Relaxed structures: P63/mmc Ta2AlC(0001) on P63/mmc Ta4AlC3(0001)

1 cell of Ta2AlC(0001) on 1 of Ta4AlC3(0001), with [2-1-10] along [11-20]; the film is strained by +1.7% and +1.7% in the plane and −1.1% along its normal. The learned potential PET-MAD placed the film on the substrate, for up to three pairs of terminations. DFT then relaxed up to 6 Å on each side of the interface, with the rest of the substrate held and the rest of the film rigid, and the same atoms of each slab alone.

The interface (3 Al, 5 C and 8 Ta atoms), relaxed in r2SCAN+rVV10:
16
Lattice="3.1185 0 0 -1.5592 2.7007 0 0 0 38.4" pbc="T T F"
Al 1.56 0.896 7.314
Ta 3.115 0.004 9.508
C -0.002 1.801 10.701
Ta 1.558 0.899 11.987
C -1.557 2.698 13.315
Ta 0.003 1.798 14.649
C 1.556 0.901 15.929
Ta 3.112 0.002 17.138
Ta 0.003 1.796 19.576
C 1.557 0.9 20.796
Ta 3.115 0 22.037
Al 0.001 1.798 24.246
Ta 1.56 2.698 26.453
C 1.561 0.897 27.695
Ta -0.001 1.798 28.926
Al 1.562 2.692 31.128

The strained slab of P63/mmc Ta2AlC(0001) alone (2 Al, 2 C and 4 Ta atoms), relaxed in r2SCAN+rVV10:
8
Lattice="3.1185 0 0 -1.5592 2.7007 0 0 0 25.6" pbc="T T F"
Ta 0.012 1.786 7.054
C 1.556 0.894 8.228
Ta 3.105 0 9.48
Al -0.002 1.794 11.698
Ta 1.557 2.694 13.906
C 1.557 0.893 15.148
Ta -0.004 1.794 16.379
Al 1.559 2.688 18.581
